Relaxed structures from a DFT study of gaseous PH2F; name: fluorophosphine

They can include metastable forms and fragments. An ion may have rearranged or come apart. Learned potentials proposed many of the starting structures.

The neutral form of PH2F (1 F, 2 H and 1 P atoms, singlet), relaxed in ωB97X-D3(BJ):
4
pbc="F F F"
P -0.462 -0.054 -0.333
H 0.774 -0.633 -0.729
H 0.136 1.221 -0.142
F -0.448 -0.534 1.204

The cation of PH2F (1 F, 2 H and 1 P atoms, charge +1, doublet), relaxed in ωB97X-D3(BJ):
4
pbc="F F F"
P -0.272 -0.021 -0.226
H 0.755 -0.779 -0.822
H 0.016 1.354 -0.135
F -0.499 -0.554 1.183

The anion of PH2F (1 F, 2 H and 1 P atoms, charge -1, doublet), relaxed in ωB97X-D3(BJ):
4
pbc="F F F"
P -0.472 0.035 -0.553
H 0.734 -0.699 -0.711
H 0.176 1.22 -0.117
F -0.438 -0.556 1.381
